Relaxed point defects in RbSn3As3 (Pnma)

Each is one defect in a periodic cell, named by the atoms that it adds and removes. Nearby atoms may have rearranged, and its site needn't be the most stable one. Unless it was free, the lattice is the bulk crystal's, which may come from another functional.

One interstitial Rb atom (As36Rb13Sn36, charge +1), loosely relaxed in r2SCAN+rVV10:
85
Lattice="10.4027 0 0 0 12.3266 0 0 0 19.6169" pbc="T T T"
Rb 0.474 9.268 0.26
Rb 2.349 1.021 0.894
Rb 2.347 5.15 0.897
Rb 3.546 9.233 0.929
As 6.607 1.061 1.608
As 6.612 5.076 1.611
As 6.696 9.233 1.703
As 10.3 3.092 2.523
Sn 5.084 3.062 2.645
As 10.257 7.153 2.628
As 10.245 11.36 2.635
Sn 5.254 7.063 2.786
Sn 5.254 11.387 2.79
Sn 8.682 1.088 3.149
Sn 8.688 5.092 3.152
Sn 8.73 9.247 3.258
As 2.918 1.039 4.397
As 2.92 5.145 4.398
As 2.876 9.256 4.367
Sn 1.233 3.084 4.836
Sn 1.241 7.175 4.883
Sn 1.24 11.32 4.883
Sn 6.381 3.091 5.278
Sn 6.504 7.175 5.363
Sn 6.505 11.333 5.368
As 8.134 1.105 5.715
As 8.133 5.097 5.718
As 8.153 9.263 5.801
Sn 3.444 9.248 6.928
Sn 3.431 1.031 6.966
Sn 3.43 5.13 6.966
Sn 10.267 3.06 7.447
Sn 10.263 7.163 7.469
Sn 10.262 11.287 7.468
As 5.004 3.086 7.561
As 5.007 7.193 7.559
As 5.011 11.307 7.567
As 1.323 1.02 8.483
As 1.322 5.118 8.483
As 1.334 9.235 8.459
Rb 7.404 1.067 9.057
Rb 7.406 5.105 9.059
Rb 7.391 9.246 9.104
Rb 2.983 7.183 10.601
Rb 2.984 11.302 10.607
Rb 2.929 3.078 10.653
As 9.082 3.092 11.234
As 9.06 7.161 11.166
As 9.052 11.355 11.166
As 5.35 1.06 12.136
As 5.35 5.1 12.134
As 5.368 9.239 12.119
Sn 0.098 9.269 12.125
Sn 0.131 1.043 12.264
Sn 0.135 5.157 12.257
Sn 6.963 3.084 12.739
Sn 6.933 7.162 12.676
Sn 6.927 11.33 12.675
As 2.296 7.164 13.941
As 2.257 3.062 14.039
As 2.307 11.3 13.952
Sn 3.97 1.034 14.422
Sn 3.958 5.117 14.412
Sn 3.966 9.236 14.384
Sn 9.066 9.248 14.629
Sn 9.154 1.023 14.865
Sn 9.159 5.132 14.859
As 7.459 7.18 15.236
As 7.448 11.294 15.234
As 7.477 3.074 15.312
Sn 1.637 7.179 16.471
Sn 1.65 11.3 16.48
Sn 1.679 3.076 16.606
As 0.001 9.236 16.846
Sn 5.232 1.075 17.047
Sn 5.225 5.126 17.035
Sn 5.216 9.254 16.996
As 0.097 0.995 17.178
As 0.094 5.144 17.176
As 3.716 7.18 18.008
As 3.731 11.32 18.019
As 3.787 3.093 18.125
Rb 7.828 7.125 18.721
Rb 7.819 11.352 18.716
Rb 8.1 3.074 18.827

One interstitial Sn atom (As36Rb12Sn37, charge +2), loosely relaxed in r2SCAN+rVV10:
85
Lattice="10.4027 0 0 0 12.3266 0 0 0 19.6169" pbc="T T T"
Sn 4.416 9.26 0.187
Rb 1.256 9.277 0.642
Rb 2.315 0.992 0.788
Rb 2.304 5.176 0.777
As 6.413 1.008 1.492
As 6.412 5.117 1.49
As 6.598 9.207 1.736
As 10.146 3.103 2.439
Sn 4.941 3.06 2.535
As 10.123 7.111 2.517
As 10.123 11.427 2.523
Sn 4.984 7.129 2.665
Sn 5 11.306 2.668
Sn 8.491 1.105 3.048
Sn 8.495 5.096 3.047
Sn 8.752 9.269 3.197
As 2.787 1.056 4.325
As 2.789 5.132 4.321
As 2.744 9.258 4.257
Sn 1.087 3.09 4.755
Sn 1.113 7.167 4.79
Sn 1.113 11.337 4.796
Sn 6.239 3.098 5.175
Sn 6.344 7.196 5.226
Sn 6.35 11.33 5.235
As 7.979 1.099 5.611
As 7.973 5.114 5.61
As 8.019 9.271 5.699
Sn 3.327 9.252 6.832
Sn 3.33 1.041 6.895
Sn 3.339 5.129 6.89
Sn 10.183 3.075 7.391
Sn 10.181 7.176 7.406
Sn 10.172 11.279 7.406
As 4.923 3.087 7.485
As 4.908 7.208 7.459
As 4.91 11.303 7.464
As 1.229 1.023 8.432
As 1.245 5.129 8.431
As 1.254 9.239 8.411
Rb 7.391 1.031 9.038
Rb 7.383 5.116 9.029
Rb 7.377 9.229 9.064
Rb 3.006 3.07 10.585
Rb 3.016 7.18 10.564
Rb 3.031 11.291 10.551
As 9.178 3.07 11.218
As 9.157 7.163 11.183
As 9.15 11.305 11.185
As 5.512 9.221 12.128
Sn 0.232 1.013 12.241
As 5.481 1.024 12.169
Sn 0.239 5.14 12.232
As 5.481 5.096 12.158
Sn 0.215 9.247 12.173
Sn 7.071 7.148 12.735
Sn 7.067 11.303 12.742
Sn 7.086 3.065 12.766
As 2.401 3.036 14.045
As 2.413 7.114 14.024
As 2.418 11.292 14
Sn 4.05 9.209 14.333
Sn 4.112 5.071 14.441
Sn 4.115 1.018 14.456
Sn 9.293 9.219 14.783
Sn 9.336 1.008 14.886
Sn 9.346 5.113 14.878
As 7.66 3.06 15.339
As 7.645 7.153 15.299
As 7.643 11.272 15.304
Sn 1.788 11.254 16.546
Sn 1.876 3.056 16.62
Sn 1.81 7.18 16.575
Sn 5.54 9.244 16.803
Sn 5.5 1.116 17.038
Sn 5.516 5.033 17.005
As 0.187 9.21 17.097
As 0.271 0.993 17.209
As 0.274 5.107 17.21
As 4.033 7.159 17.958
As 3.997 11.311 17.951
As 3.988 3.08 18.145
Rb 8.095 7.132 18.839
Rb 8.092 11.311 18.844
Rb 8.227 3.061 18.91

One interstitial Sn atom (As36Rb12Sn37, charge +4), relaxed in r2SCAN+rVV10:
85
Lattice="10.4027 0 0 0 12.3266 0 0 0 19.6169" pbc="T T T"
Rb 2.103 5.151 0.833
Rb 2.091 9.226 0.828
Rb 2.099 1.024 0.906
As 6.292 5.119 1.341
As 6.334 1.012 1.379
As 6.305 9.248 1.354
Sn 4.858 3.047 2.417
As 9.997 3.082 2.414
Sn 4.845 7.182 2.394
As 9.987 7.187 2.402
Sn 4.856 11.296 2.426
As 10 11.304 2.422
Sn 8.377 5.13 2.922
Sn 8.389 9.24 2.935
Sn 8.4 1.024 2.962
As 2.618 5.142 4.273
As 2.609 9.243 4.267
As 2.58 1.027 4.393
Sn 0.921 3.116 4.715
Sn 0.925 7.186 4.71
Sn 0.917 11.263 4.725
Sn 6.128 3.071 5.055
Sn 6.099 7.195 5.05
Sn 6.132 11.305 5.064
As 7.814 1.033 5.515
As 7.783 5.147 5.477
As 7.798 9.244 5.494
Sn 3.15 5.14 6.827
Sn 3.14 9.234 6.819
Sn 3.285 1.029 6.905
Sn 9.902 3.21 7.257
Sn 9.903 11.123 7.271
As 4.808 3.132 7.392
As 4.744 7.199 7.355
Sn 10.055 7.162 7.358
As 4.798 11.249 7.394
As 0.919 1.013 8.211
As 1.095 5.103 8.426
As 1.084 9.235 8.422
Rb 7.161 1.024 8.905
Rb 7.208 5.269 8.887
Rb 7.227 9.109 8.928
Rb 3.18 3.179 10.53
Rb 3.05 7.184 10.498
Rb 3.151 11.212 10.505
Sn 0.015 1.071 10.756
As 9.085 3.34 10.951
As 9.13 11.093 10.96
As 9.343 7.191 11.192
Sn 0.372 5.135 12.245
As 5.66 5.124 12.195
Sn 0.394 9.258 12.227
As 5.653 9.25 12.201
As 5.573 1.018 12.274
Sn 7.228 11.338 12.748
Sn 7.215 3.038 12.759
Sn 7.261 7.187 12.761
Sn 1.167 1.064 13.341
As 2.623 7.202 14.045
As 2.716 11.381 14.209
As 2.79 2.997 14.258
Sn 4.395 5.246 14.532
Sn 4.401 9.143 14.548
Sn 4.549 0.998 14.75
Sn 9.46 5.153 14.891
Sn 9.478 9.226 14.876
Sn 9.334 1.021 15.162
As 7.747 3.128 15.345
As 7.764 7.195 15.335
As 7.743 11.227 15.333
Sn 2.019 7.198 16.616
Sn 1.98 11.306 16.744
Sn 2.002 3.076 16.773
As 0.412 5.151 17.186
As 0.397 9.224 17.183
Sn 5.513 5.131 17.32
As 0.405 1.028 17.364
Sn 5.521 9.297 17.356
Sn 5.594 1.028 17.511
As 4.032 7.201 18.263
As 4.042 3.086 18.368
As 4.007 11.312 18.353
Rb 8.316 3.105 18.93
Rb 8.288 7.193 18.889
Rb 8.331 11.275 18.931

One interstitial Sn atom (As36Rb12Sn37, charge -2), loosely relaxed in r2SCAN+rVV10:
85
Lattice="10.4027 0 0 0 12.3266 0 0 0 19.6169" pbc="T T T"
As 10.157 1.358 0.065
Rb 2.151 4.986 0.674
Rb 2.217 9.29 0.742
Rb 2.881 0.975 0.763
As 6.351 1.038 1.537
As 6.487 9.202 1.542
As 6.455 5.185 1.556
As 10.197 3.134 2.432
As 10.192 11.354 2.357
Sn 4.946 7.193 2.544
As 10.17 7.2 2.46
Sn 4.98 3.15 2.613
Sn 5.026 11.216 2.618
Sn 8.576 1.065 2.87
Sn 8.616 9.282 3.049
Sn 8.578 5.152 3.061
As 2.715 1.054 4.334
As 2.774 5.145 4.329
As 2.755 9.278 4.317
Sn 1.046 3.116 4.802
Sn 1.104 7.197 4.765
Sn 1.036 11.305 4.75
Sn 6.326 3.088 5.186
Sn 6.265 7.219 5.164
Sn 6.358 11.318 5.189
As 8.046 1.055 5.509
As 7.952 5.187 5.617
As 7.989 9.234 5.615
Sn 3.319 1.028 6.868
Sn 3.347 5.138 6.884
Sn 3.33 9.27 6.872
Sn 10.204 3.064 7.443
Sn 10.197 7.172 7.395
Sn 10.188 11.29 7.406
As 4.929 3.078 7.469
As 4.916 7.214 7.474
As 4.936 11.322 7.46
As 1.267 5.134 8.449
As 1.248 9.246 8.432
As 1.261 1.008 8.464
Rb 7.409 1.027 8.963
Rb 7.402 5.137 9.003
Rb 7.399 9.235 9
Rb 3.017 3.068 10.577
Rb 2.999 7.191 10.555
Rb 3.021 11.292 10.585
As 9.17 3.07 11.131
As 9.219 7.191 11.115
As 9.166 11.302 11.119
As 5.494 5.159 12.027
As 5.486 9.181 12.038
As 5.478 1 12.085
Sn 0.177 1.025 12.246
Sn 0.249 5.122 12.171
Sn 0.25 9.274 12.169
Sn 7.052 3.086 12.64
Sn 7.117 7.176 12.637
Sn 7.056 11.255 12.638
As 2.482 3.097 13.961
As 2.442 7.173 13.957
As 2.477 11.213 13.994
Sn 4.154 5.146 14.348
Sn 4.099 0.999 14.379
Sn 4.178 9.189 14.375
Sn 9.18 1.001 14.831
Sn 9.325 5.086 14.794
Sn 9.324 9.241 14.793
As 7.546 3.091 15.202
As 7.666 7.157 15.206
As 7.549 11.224 15.203
Sn 1.912 3.105 16.535
Sn 1.809 7.149 16.509
Sn 1.918 11.198 16.575
Sn 5.417 1.005 16.967
Sn 5.432 5.252 16.972
Sn 5.479 9.131 17.007
As 0.254 5.109 17.107
As 0.258 9.185 17.105
Sn 0.25 1.001 17.223
As 4.061 3.15 18.006
As 4.076 11.184 18.031
As 3.884 7.18 18.079
Rb 7.703 3.221 18.731
Rb 8.209 7.173 18.842
Rb 7.915 11.247 18.823

One interstitial Sn atom (As36Rb12Sn37, charge -4), relaxed in r2SCAN+rVV10:
85
Lattice="10.4027 0 0 0 12.3266 0 0 0 19.6169" pbc="T T T"
Rb 2.116 9.268 0.638
Rb 2.206 1.038 0.684
Rb 2.309 5.176 0.801
As 6.375 0.863 1.484
As 6.521 5.105 1.569
As 6.486 9.289 1.623
As 10.352 3.16 2.443
As 10.3 7.23 2.451
As 10.332 11.386 2.489
Sn 5.06 3.013 2.57
Sn 5.046 7.176 2.614
Sn 4.865 11.226 2.807
Sn 8.635 1.124 3.038
Sn 8.709 5.165 3.002
Sn 8.728 9.315 3.08
As 2.93 1.085 4.315
As 2.985 5.203 4.321
As 2.908 9.266 4.302
Sn 1.252 3.156 4.748
Sn 1.224 7.188 4.763
Sn 1.253 11.346 4.755
Sn 6.504 3.063 5.181
Sn 6.516 7.267 5.183
Sn 6.63 11.363 5.267
As 8.152 5.175 5.583
As 8.317 1.15 5.739
As 8.305 9.246 5.711
Sn 3.526 1.055 6.878
Sn 3.544 5.17 6.89
Sn 3.527 9.277 6.862
Sn 10.312 3.079 7.352
Sn 10.33 7.119 7.396
Sn 10.328 11.281 7.359
As 5.11 3.103 7.488
As 5.12 7.237 7.478
As 5.109 11.332 7.521
As 1.387 1.039 8.375
As 1.456 5.106 8.424
As 1.394 9.215 8.37
Rb 7.533 1.024 9.093
Rb 7.512 5.128 9.068
Rb 7.562 9.257 9.068
Rb 3.141 11.293 10.352
Rb 2.95 3.037 10.686
Rb 2.964 7.22 10.655
As 9.196 7.189 11.248
As 9.174 3.095 11.286
As 9.154 11.312 11.327
As 5.46 1.033 12.038
As 5.493 9.181 12.009
As 5.364 5.119 12.15
Sn 0.237 5.151 12.347
Sn 0.177 1.043 12.432
Sn 0.194 9.271 12.399
Sn 6.996 3.082 12.706
Sn 7.027 7.149 12.683
Sn 6.968 11.286 12.741
As 2.592 11.248 13.53
As 2.265 7.137 14.036
As 2.298 3.018 14.069
Sn 4.056 9.201 14.305
Sn 4.059 0.964 14.358
Sn 3.97 5.104 14.453
Sn 9.199 5.103 14.921
Sn 9.112 1.022 15.016
Sn 9.133 9.207 14.993
As 7.428 3.096 15.302
As 7.447 7.105 15.271
As 7.398 11.265 15.358
Sn 1.054 11.257 15.914
Sn 1.716 3.045 16.646
Sn 1.716 7.17 16.622
Sn 5.234 9.349 17.01
Sn 5.255 0.957 17.062
Sn 5.293 5.153 17.067
As 0.167 5.114 17.221
As 0.03 1.176 17.335
As 0.019 9.007 17.335
As 3.316 11.315 17.383
As 3.855 3.083 18.139
As 3.851 7.222 18.121
Rb 7.944 3.078 18.847
Rb 7.867 7.184 18.813
Rb 8.497 11.265 18.961
Sn 5.045 11.219 19.496

One interstitial Sn atom (As36Rb12Sn37, charge +1, atomic moments summing to 0.6 μB), loosely relaxed in r2SCAN+rVV10:
85
Lattice="10.4027 0 0 0 12.3266 0 0 0 19.6169" pbc="T T T"
Sn 4.35 9.215 0.17
Rb 1.149 9.273 0.615
Rb 2.334 0.95 0.813
Rb 2.335 5.219 0.797
As 6.439 1.012 1.507
As 6.443 5.112 1.51
As 6.702 9.222 1.655
Sn 4.955 3.056 2.543
As 10.167 3.098 2.451
As 10.137 7.113 2.569
Sn 5.064 7.185 2.636
Sn 5.065 11.25 2.636
As 10.131 11.41 2.573
Sn 8.516 1.097 3.066
Sn 8.522 5.093 3.069
Sn 8.723 9.258 3.282
As 2.83 1.055 4.339
As 2.827 5.132 4.339
As 2.772 9.254 4.272
Sn 1.124 3.087 4.758
Sn 1.146 7.161 4.811
Sn 1.148 11.339 4.811
Sn 6.245 3.091 5.186
Sn 6.365 7.212 5.247
Sn 6.365 11.307 5.25
As 7.982 1.095 5.626
As 7.971 5.109 5.625
As 8.037 9.268 5.805
Sn 3.339 9.247 6.849
Sn 3.348 1.036 6.913
Sn 3.357 5.127 6.908
Sn 10.193 3.066 7.383
Sn 10.193 7.167 7.411
Sn 10.189 11.28 7.409
As 4.937 3.084 7.503
As 4.923 7.206 7.48
As 4.922 11.298 7.484
As 1.244 1.025 8.441
As 1.255 5.117 8.437
As 1.26 9.234 8.42
Rb 7.39 1.027 9.028
Rb 7.393 5.123 9.024
Rb 7.382 9.232 9.103
Rb 3.012 3.072 10.588
Rb 3.014 7.18 10.561
Rb 3.023 11.29 10.553
As 9.145 3.078 11.2
As 9.156 7.165 11.178
As 9.148 11.317 11.178
As 5.468 5.101 12.149
As 5.491 9.226 12.098
Sn 0.226 1.036 12.215
As 5.463 1.023 12.159
Sn 0.228 5.132 12.221
Sn 0.211 9.255 12.16
Sn 7.056 7.16 12.717
Sn 7.053 11.301 12.723
Sn 7.065 3.063 12.754
As 2.385 3.041 14.043
As 2.383 7.121 13.986
As 2.384 11.294 13.972
Sn 4.045 9.215 14.333
Sn 4.088 1.01 14.443
Sn 4.085 5.09 14.427
Sn 9.274 9.224 14.762
Sn 9.333 1.018 14.866
Sn 9.331 5.111 14.865
As 7.643 3.06 15.325
As 7.629 7.153 15.279
As 7.634 11.284 15.283
Sn 1.788 7.174 16.542
Sn 1.778 11.264 16.525
Sn 1.857 3.06 16.621
Sn 5.535 9.262 16.831
Sn 5.469 1.1 17.027
Sn 5.49 5.043 16.99
As 0.174 9.215 17.062
As 0.252 0.998 17.198
As 0.248 5.107 17.199
As 4.004 7.17 17.922
As 3.96 11.304 17.954
As 3.973 3.083 18.142
Rb 8.053 7.139 18.817
Rb 8.064 11.315 18.826
Rb 8.217 3.063 18.905

One interstitial Sn atom (As36Rb12Sn37, charge +3, atomic moments summing to 0.6 μB), relaxed in r2SCAN+rVV10:
85
Lattice="10.4027 0 0 0 12.3266 0 0 0 19.6169" pbc="T T T"
Rb 2.111 5.144 0.816
Rb 2.105 9.238 0.814
Rb 2.116 1.028 0.875
As 6.346 1.013 1.384
As 6.314 5.122 1.365
As 6.323 9.243 1.371
Sn 4.866 3.051 2.421
As 10.004 3.081 2.419
Sn 4.854 7.179 2.401
As 9.995 7.187 2.416
Sn 4.866 11.292 2.426
As 10.008 11.302 2.427
Sn 8.388 5.13 2.944
Sn 8.406 1.023 2.969
Sn 8.397 9.24 2.952
As 2.618 5.14 4.271
As 2.612 9.244 4.269
As 2.585 1.029 4.402
Sn 0.923 3.113 4.724
Sn 0.93 7.185 4.724
Sn 0.922 11.266 4.732
Sn 6.134 3.069 5.062
Sn 6.106 7.191 5.056
Sn 6.137 11.306 5.07
As 7.823 1.032 5.523
As 7.792 5.146 5.498
As 7.802 9.243 5.509
Sn 3.157 5.136 6.824
Sn 3.148 9.238 6.821
Sn 3.27 1.031 6.923
Sn 9.902 3.208 7.267
Sn 9.906 11.123 7.278
As 4.811 3.13 7.399
As 4.744 7.197 7.359
Sn 10.063 7.162 7.379
As 4.801 11.254 7.4
As 0.896 1.01 8.219
As 1.108 5.098 8.425
As 1.098 9.239 8.425
Rb 7.158 1.023 8.915
Rb 7.203 5.281 8.905
Rb 7.212 9.101 8.933
Rb 3.043 7.187 10.528
Rb 3.149 11.221 10.53
Rb 3.168 3.17 10.553
Sn 10.4 1.058 10.785
As 9.064 3.336 10.937
As 9.084 11.085 10.944
As 9.354 7.204 11.181
Sn 0.371 5.124 12.222
As 5.654 5.148 12.207
As 5.64 9.228 12.219
Sn 0.383 9.287 12.226
As 5.57 1.02 12.258
Sn 7.2 3.052 12.754
Sn 7.279 7.191 12.757
Sn 7.203 11.323 12.753
Sn 1.184 1.045 13.36
As 2.618 7.191 14.061
As 2.783 3.064 14.213
As 2.748 11.316 14.189
Sn 4.419 5.27 14.568
Sn 4.401 9.119 14.581
Sn 4.501 1.018 14.713
Sn 9.46 5.137 14.873
Sn 9.465 9.236 14.87
Sn 9.304 1.021 15.128
As 7.713 3.135 15.341
As 7.787 7.186 15.333
As 7.713 11.222 15.339
Sn 2.003 7.192 16.623
Sn 2.005 3.08 16.73
Sn 1.991 11.304 16.717
As 0.399 5.138 17.174
As 0.393 9.234 17.176
As 0.405 1.028 17.327
Sn 5.535 5.162 17.331
Sn 5.539 9.265 17.343
Sn 5.58 1.036 17.454
As 4.045 3.099 18.33
As 4.015 7.205 18.275
As 4.025 11.305 18.322
Rb 8.309 3.102 18.912
Rb 8.295 7.192 18.885
Rb 8.32 11.281 18.912

One interstitial Sn atom (As36Rb12Sn37, charge -1, atomic moments summing to 0.5 μB), loosely relaxed in r2SCAN+rVV10:
85
Lattice="10.4027 0 0 0 12.3266 0 0 0 19.6169" pbc="T T T"
As 10.18 1.02 0.121
Rb 2.221 5.058 0.731
Rb 2.211 9.314 0.725
Rb 2.948 1.015 0.753
As 6.369 1.021 1.544
As 6.446 5.168 1.516
As 6.458 9.195 1.512
As 10.156 3.085 2.398
As 10.166 7.198 2.431
As 10.159 11.324 2.388
Sn 4.947 7.18 2.531
Sn 5.007 3.136 2.621
Sn 5.014 11.21 2.617
Sn 8.536 1.033 2.953
Sn 8.567 5.149 3.016
Sn 8.575 9.248 3.016
As 2.757 1.048 4.296
As 2.77 5.158 4.294
As 2.764 9.263 4.283
Sn 1.079 3.103 4.736
Sn 1.09 7.2 4.745
Sn 1.077 11.306 4.735
Sn 6.282 7.203 5.143
Sn 6.34 3.098 5.192
Sn 6.346 11.305 5.187
As 8.029 1.047 5.562
As 7.989 5.182 5.585
As 7.997 9.233 5.589
Sn 3.334 1.032 6.847
Sn 3.333 9.255 6.845
Sn 3.329 5.138 6.856
Sn 10.183 3.06 7.383
As 4.916 7.201 7.441
Sn 10.184 7.178 7.378
As 4.925 11.311 7.448
Sn 10.181 11.291 7.38
As 4.922 3.092 7.456
As 1.257 1.02 8.413
As 1.245 5.123 8.411
As 1.25 9.245 8.399
Rb 7.397 1.031 8.989
Rb 7.409 5.142 8.991
Rb 7.4 9.243 8.996
Rb 2.985 7.189 10.547
Rb 2.99 3.073 10.587
Rb 2.992 11.304 10.585
As 9.153 3.082 11.148
As 9.204 7.199 11.127
As 9.155 11.314 11.138
As 5.46 1.019 12.108
As 5.477 5.165 12.056
As 5.473 9.197 12.057
Sn 0.173 1.039 12.248
Sn 0.238 5.134 12.18
Sn 0.239 9.28 12.174
Sn 7.04 3.1 12.664
Sn 7.103 7.185 12.658
Sn 7.04 11.273 12.653
As 2.458 3.104 14.014
As 2.425 7.178 13.975
As 2.456 11.243 14.018
Sn 4.092 1.015 14.403
Sn 4.145 5.16 14.379
Sn 4.149 9.203 14.378
Sn 9.167 1.019 14.837
Sn 9.33 5.103 14.809
Sn 9.327 9.258 14.801
As 7.548 3.114 15.227
As 7.672 7.174 15.224
As 7.55 11.237 15.212
Sn 1.817 7.175 16.532
Sn 1.947 3.158 16.596
Sn 1.951 11.198 16.603
Sn 5.437 1.035 16.972
Sn 5.466 5.257 16.99
Sn 5.473 9.127 16.985
As 0.258 5.134 17.129
As 0.259 9.212 17.119
Sn 0.293 1.013 17.209
As 4.096 3.172 18.047
As 4.108 11.202 18.043
As 3.902 7.192 18.088
Rb 7.822 3.174 18.767
Rb 8.21 7.178 18.832
Rb 7.821 11.198 18.763

One interstitial Sn atom (As36Rb12Sn37, charge -3, atomic moments summing to 0.6 μB), relaxed in r2SCAN+rVV10:
85
Lattice="10.4027 0 0 0 12.3266 0 0 0 19.6169" pbc="T T T"
Rb 2.203 1.041 0.689
Rb 2.125 9.258 0.658
Rb 2.3 5.168 0.79
As 6.384 0.869 1.47
As 6.525 5.106 1.551
As 6.516 9.28 1.617
As 10.346 3.161 2.44
Sn 5.051 3.026 2.545
As 10.303 7.218 2.451
As 10.327 11.381 2.488
Sn 5.044 7.172 2.591
Sn 4.968 11.236 2.856
Sn 8.638 1.124 3.031
Sn 8.701 5.162 3.003
Sn 8.742 9.302 3.077
As 2.919 1.073 4.304
As 3 5.19 4.321
As 2.905 9.266 4.299
Sn 1.255 3.152 4.735
Sn 1.244 7.18 4.749
Sn 1.239 11.34 4.758
Sn 6.482 3.071 5.169
Sn 6.481 7.252 5.175
Sn 6.629 11.356 5.294
As 8.135 5.175 5.583
As 8.275 1.138 5.733
As 8.257 9.242 5.7
Sn 3.512 1.054 6.865
Sn 3.528 5.161 6.895
Sn 3.51 9.264 6.86
Sn 10.315 3.083 7.343
Sn 10.324 7.14 7.368
Sn 10.316 11.293 7.369
As 5.1 3.097 7.481
As 5.102 7.229 7.481
As 5.094 11.322 7.499
As 1.383 1.045 8.375
As 1.424 5.122 8.416
As 1.382 9.223 8.372
Rb 7.515 1.023 9.112
Rb 7.518 5.128 9.062
Rb 7.553 9.246 9.085
Rb 3.151 11.297 10.342
Rb 2.952 3.045 10.682
Rb 2.96 7.222 10.658
As 9.18 3.097 11.284
As 9.209 7.178 11.256
As 9.151 11.309 11.331
As 5.494 9.184 12.035
As 5.462 1.036 12.087
As 5.374 5.124 12.144
Sn 0.178 1.041 12.426
Sn 0.241 5.143 12.363
Sn 0.19 9.267 12.401
Sn 7.005 3.094 12.707
Sn 7.036 7.151 12.689
Sn 6.978 11.284 12.765
As 2.591 11.259 13.521
As 2.29 7.141 14.039
As 2.323 3.031 14.071
Sn 4.045 9.217 14.307
Sn 4.038 0.964 14.368
Sn 3.998 5.113 14.454
Sn 9.201 5.105 14.933
Sn 9.118 1.027 15.012
Sn 9.139 9.203 14.997
As 7.434 3.103 15.298
As 7.45 7.104 15.277
As 7.412 11.264 15.376
Sn 1.051 11.265 15.895
Sn 1.723 3.054 16.645
Sn 1.73 7.171 16.622
Sn 5.2 9.345 17.005
Sn 5.212 0.954 17.051
Sn 5.314 5.153 17.07
As 0.176 5.118 17.226
As 0.048 1.175 17.326
As 0.05 9.024 17.328
As 3.278 11.308 17.428
As 3.861 3.088 18.136
As 3.858 7.21 18.128
Rb 7.955 3.073 18.833
Rb 7.889 7.188 18.799
Rb 8.508 11.269 18.948
Sn 5.054 11.216 19.498

One interstitial As atom (As37Rb12Sn36, charge +1), loosely relaxed in r2SCAN+rVV10:
85
Lattice="10.4027 0 0 0 12.3266 0 0 0 19.6169" pbc="T T T"
Rb 1.725 1.183 0.471
Rb 2.209 5.135 0.763
Rb 2.224 9.221 0.788
As 6.56 1.188 1.359
As 6.48 5.112 1.363
As 6.448 9.303 1.663
Sn 4.429 12.093 1.942
Sn 4.98 3.14 2.437
As 10.127 3.056 2.428
As 10.184 7.1 2.39
As 10.16 11.285 2.427
Sn 5.031 7.074 2.474
Sn 8.553 0.985 3.007
Sn 8.533 5.095 2.955
Sn 8.684 9.169 3.032
As 5.176 10.201 3.581
As 2.76 0.92 4.248
As 2.745 5.11 4.275
As 2.531 9.127 4.304
Sn 1.12 3.022 4.71
Sn 0.939 7.046 4.805
Sn 1.006 11.257 4.785
Sn 6.312 3.096 5.093
Sn 6.382 7.196 5.1
Sn 6.71 11.246 5.413
As 8.036 5.115 5.533
As 8.127 1.168 5.606
As 8.275 9.091 5.635
Sn 3.422 0.969 6.794
Sn 3.382 5.103 6.817
Sn 3.349 9.179 6.792
Sn 10.268 2.995 7.393
As 4.967 3.05 7.391
As 4.972 7.168 7.373
As 4.966 11.22 7.445
Sn 10.22 7.074 7.527
Sn 10.24 11.25 7.484
As 1.376 0.972 8.407
As 1.349 5.04 8.437
As 1.321 9.183 8.423
Rb 7.39 5.094 9.04
Rb 7.405 1.007 9.078
Rb 7.403 9.188 9.081
Rb 3.058 3.035 10.639
Rb 3.036 7.156 10.631
Rb 3.044 11.248 10.627
As 9.178 3.082 11.2
As 9.176 7.172 11.235
As 9.173 11.271 11.208
Sn 0.233 1.02 12.219
As 5.487 1.004 12.213
As 5.482 5.125 12.209
As 5.486 9.214 12.216
Sn 0.246 5.129 12.263
Sn 0.246 9.237 12.264
Sn 7.081 3.076 12.744
Sn 7.086 7.172 12.782
Sn 7.081 11.276 12.759
As 2.457 3.065 14.071
As 2.453 7.174 14.092
As 2.457 11.278 14.072
Sn 4.136 1.014 14.522
Sn 4.136 5.124 14.522
Sn 4.136 9.23 14.521
Sn 9.307 1.015 14.823
Sn 9.329 5.128 14.891
Sn 9.328 9.229 14.894
As 7.641 3.065 15.3
As 7.647 7.172 15.345
As 7.646 11.281 15.317
Sn 1.862 3.082 16.619
Sn 1.847 11.289 16.622
Sn 1.873 7.191 16.65
As 0.231 1.016 17.111
Sn 5.419 1.052 17.163
As 0.276 5.133 17.203
Sn 5.414 5.147 17.165
As 0.264 9.233 17.213
Sn 5.41 9.266 17.161
As 3.938 3.084 18.199
As 3.962 7.199 18.205
As 3.933 11.318 18.19
Rb 8.22 3.126 18.715
Rb 8.172 7.229 18.841
Rb 8.158 11.3 18.81
